Relaxed structures from a DFT study of these cases:
- Zn (P63/mmc)
- pseudomorphic Zn on TiN(111), with a full layer of O in the places of the next N

They can include metastable forms and reference structures, such as a clean host or a free molecule. Learned potentials proposed many of the starting structures, and made any amorphous part.

Whole layers (N3O2Ti4Zn), relaxed in r2SCAN+rVV10 with the first 4 atoms held:
10
Lattice="2.5869 -1.4935 0 0 2.9871 0 0 0 31.2" pbc="T T F"
O 0 0 2
Ti 1.725 0 2.95
N 0.862 1.494 4.17
Ti 0 0 5.389
N 1.725 0 6.611
Ti 0.862 1.494 7.829
N 0 0 9.06
Ti 1.725 0 10.269
O 0.862 1.494 11.284
Zn 1.725 0 13.694

Whole layers (N3O2Ti4Zn), relaxed in r2SCAN+rVV10 with the first 4 atoms held:
10
Lattice="2.5869 -1.4935 0 0 2.9871 0 0 0 31.2" pbc="T T F"
O 0 0 2
Ti 1.725 0 2.95
N 0.862 1.494 4.17
Ti 0 0 5.389
N 1.724 0 6.612
Ti 0.862 1.493 7.84
N 2.586 1.493 9.063
Ti 1.724 0 10.245
O 0.862 1.493 11.317
Zn 0.861 1.493 13.41

Whole layers (N3O2Ti4Zn), relaxed in PBEsol with the first 4 atoms held:
10
Lattice="2.5869 -1.4935 0 0 2.9871 0 0 0 31.2" pbc="T T F"
O 0 0 2
Ti 1.725 0 2.95
N 0.862 1.494 4.17
Ti 0 0 5.389
N 1.724 0 6.598
Ti 0.862 1.494 7.817
N 2.587 -1.493 9.028
Ti 1.724 0 10.198
O 0.862 1.494 11.274
Zn 0.862 1.494 13.358

Whole layers (N3O2Ti4Zn), relaxed in rev-vdW-DF2 with the first 4 atoms held:
10
Lattice="2.5869 -1.4935 0 0 2.9871 0 0 0 31.2" pbc="T T F"
O 0 0 2
Ti 1.725 0 2.95
N 0.862 1.494 4.17
Ti 0 0 5.389
N 1.725 0 6.616
Ti 0.862 1.494 7.846
N 0 0 9.069
Ti 1.725 0 10.255
O 0.862 1.494 11.338
Zn 0.862 1.493 13.472

Whole layers (N3O2Ti4Zn), relaxed in RPBE with the first 4 atoms held:
10
Lattice="2.5869 -1.4935 0 0 2.9871 0 0 0 31.2" pbc="T T F"
O 0 0 2
Ti 1.725 0 2.95
N 0.862 1.494 4.17
Ti 0 0 5.389
N 1.725 0 6.646
Ti 0.862 1.494 7.895
N 0 0 9.138
Ti 1.725 0 10.347
O 0.862 1.494 11.439
Zn 0.862 1.494 13.672

Whole layers (N3O2Ti4Zn2), relaxed in r2SCAN+rVV10 with the first 4 atoms held:
11
Lattice="2.5869 -1.4935 0 0 2.9871 0 0 0 31.2" pbc="T T F"
O 0 0 2
Ti 1.725 0 2.95
N 0.862 1.494 4.17
Ti 0 0 5.389
N 1.725 0.001 6.611
Ti 0.864 1.496 7.835
N 0.001 0.001 9.059
Ti 1.721 -0.006 10.245
O 0.866 1.5 11.321
Zn 2.17 0.771 13.399
Zn 0.418 0.724 15.429

Whole layers (N3O2Ti4Zn2), relaxed in r2SCAN+rVV10 with the first 4 atoms held:
11
Lattice="2.5869 -1.4935 0 0 2.9871 0 0 0 31.2" pbc="T T F"
O 0 0 2
Ti 1.725 0 2.95
N 0.862 1.494 4.17
Ti 0 0 5.389
N 1.725 0 6.611
Ti 0.863 1.492 7.835
N 0 0 9.06
Ti 1.721 0.006 10.246
O 0.865 1.489 11.318
Zn 2.251 -0.912 13.413
Zn 1.413 0.539 15.441

Whole layers (N3O2Ti4Zn2), relaxed in r2SCAN+rVV10 with the first 4 atoms held:
11
Lattice="2.5869 -1.4935 0 0 2.9871 0 0 0 31.2" pbc="T T F"
O 0 0 2
Ti 1.725 0 2.95
N 0.862 1.494 4.17
Ti 0 0 5.389
N 1.724 0 6.611
Ti 0.862 1.494 7.84
N 0 0 9.061
Ti 1.724 0.001 10.233
O 0.862 1.494 11.328
Zn 0.861 1.496 13.355
Zn 2.586 -1.492 15.366

Whole layers (N3O2Ti4Zn2), relaxed in PBEsol with the first 4 atoms held:
11
Lattice="2.5869 -1.4935 0 0 2.9871 0 0 0 31.2" pbc="T T F"
O 0 0 2
Ti 1.725 0 2.95
N 0.862 1.494 4.17
Ti 0 0 5.389
N 1.725 0 6.598
Ti 0.862 1.494 7.818
N 0 0 9.027
Ti 1.725 0 10.188
O 0.862 1.494 11.285
Zn 0.863 1.493 13.309
Zn 1.725 -0.001 15.317

Whole layers (N3O2Ti4Zn2), relaxed in rev-vdW-DF2 with the first 4 atoms held:
11
Lattice="2.5869 -1.4935 0 0 2.9871 0 0 0 31.2" pbc="T T F"
O 0 0 2
Ti 1.725 0 2.95
N 0.862 1.494 4.17
Ti 0 0 5.389
N 1.725 0 6.616
Ti 0.862 1.493 7.847
N 0 0 9.068
Ti 1.725 0 10.247
O 0.862 1.493 11.349
Zn 0.862 1.493 13.416
Zn 1.724 0 15.525

Whole layers (N3O2Ti4Zn2), relaxed in RPBE with the first 4 atoms held:
11
Lattice="2.5869 -1.4935 0 0 2.9871 0 0 0 31.2" pbc="T T F"
O 0 0 2
Ti 1.725 0 2.95
N 0.862 1.494 4.17
Ti 0 0 5.389
N 1.725 0 6.645
Ti 0.862 1.494 7.895
N 0 0 9.137
Ti 1.725 0 10.338
O 0.862 1.494 11.451
Zn 0.863 1.493 13.601
Zn 1.725 -0.001 15.804

Whole layers (N3O2Ti4Zn2), relaxed in r2SCAN+rVV10 with the first 4 atoms held:
11
Lattice="2.5869 -1.4935 0 0 2.9871 0 0 0 31.2" pbc="T T F"
O 0 0 2
Ti 1.725 0 2.95
N 0.862 1.494 4.17
Ti 0 0 5.389
N 1.725 0 6.611
Ti 0.863 1.494 7.84
N 0 0 9.061
Ti 1.725 0 10.234
O 0.863 1.494 11.328
Zn 0.862 1.493 13.355
Zn 1.724 0 15.367

Whole layers (N3O2Ti4Zn3), relaxed in r2SCAN+rVV10 with the first 4 atoms held:
12
Lattice="2.5869 -1.4935 0 0 2.9871 0 0 0 31.2" pbc="T T F"
O 0 0 2
Ti 1.725 0 2.95
N 0.862 1.494 4.17
Ti 0 0 5.389
N 1.724 0 6.613
Ti 0.862 1.493 7.845
N 2.587 1.493 9.063
Ti 1.724 0 10.229
O 0.862 1.493 11.342
Zn 0.861 1.492 13.325
Zn 2.586 1.492 15.243
Zn 1.723 -0.002 17.258

Whole layers (N3O2Ti4Zn3), relaxed in r2SCAN+rVV10 with the first 4 atoms held:
12
Lattice="2.5869 -1.4935 0 0 2.9871 0 0 0 31.2" pbc="T T F"
O 0 0 2
Ti 1.725 0 2.95
N 0.862 1.494 4.17
Ti 0 0 5.389
N 1.724 0 6.613
Ti 0.862 1.493 7.845
N 2.586 1.493 9.063
Ti 1.724 0 10.23
O 0.861 1.493 11.341
Zn 0.859 1.492 13.326
Zn 2.584 1.493 15.232
Zn 0.859 1.493 17.228

Whole layers (N3O2Ti4Zn3), relaxed in r2SCAN+rVV10 with the first 4 atoms held:
12
Lattice="2.5869 -1.4935 0 0 2.9871 0 0 0 31.2" pbc="T T F"
O 0 0 2
Ti 1.725 0 2.95
N 0.862 1.494 4.17
Ti 0 0 5.389
N 1.725 0 6.613
Ti 0.862 1.494 7.845
N 0 0 9.062
Ti 1.725 0 10.229
O 0.862 1.494 11.34
Zn 0.863 1.493 13.324
Zn 1.726 -0.001 15.245
Zn 0.003 -0.001 17.257

Whole layers (N3O2Ti4Zn3), relaxed in PBEsol with the first 4 atoms held:
12
Lattice="2.5869 -1.4935 0 0 2.9871 0 0 0 31.2" pbc="T T F"
O 0 0 2
Ti 1.725 0 2.95
N 0.862 1.494 4.17
Ti 0 0 5.389
N 1.725 0 6.6
Ti 0.862 1.493 7.822
N 0 0 9.028
Ti 1.725 0 10.185
O 0.862 1.493 11.296
Zn 0.862 1.493 13.282
Zn 1.725 0 15.201
Zn 0.862 1.493 17.198

Whole layers (N3O2Ti4Zn3), relaxed in rev-vdW-DF2 with the first 4 atoms held:
12
Lattice="2.5869 -1.4935 0 0 2.9871 0 0 0 31.2" pbc="T T F"
O 0 0 2
Ti 1.725 0 2.95
N 0.862 1.494 4.17
Ti 0 0 5.389
N 1.725 0 6.617
Ti 0.862 1.494 7.85
N 0 0 9.069
Ti 1.725 0 10.244
O 0.862 1.493 11.36
Zn 0.863 1.49 13.387
Zn 1.726 -0.005 15.403
Zn 0.864 1.486 17.522

Whole layers (N3O2Ti4Zn3), relaxed in RPBE with the first 4 atoms held:
12
Lattice="2.5869 -1.4935 0 0 2.9871 0 0 0 31.2" pbc="T T F"
O 0 0 2
Ti 1.725 0 2.95
N 0.862 1.494 4.17
Ti 0 0 5.389
N 1.725 0 6.646
Ti 0.862 1.493 7.899
N 0 0 9.138
Ti 1.725 0 10.332
O 0.862 1.493 11.464
Zn 0.862 1.493 13.557
Zn 1.724 0.001 15.672
Zn 0.862 1.494 17.893

Whole layers (N3O2Ti4Zn3), relaxed in r2SCAN+rVV10 with the first 4 atoms held:
12
Lattice="2.5869 -1.4935 0 0 2.9871 0 0 0 31.2" pbc="T T F"
O 0 0 2
Ti 1.725 0 2.95
N 0.862 1.494 4.17
Ti 0 0 5.389
N 1.724 0 6.613
Ti 0.862 1.493 7.845
N 2.587 1.493 9.062
Ti 1.724 0 10.23
O 0.862 1.493 11.339
Zn 0.861 1.493 13.326
Zn 1.722 -0.001 15.235
Zn 0.859 1.493 17.228
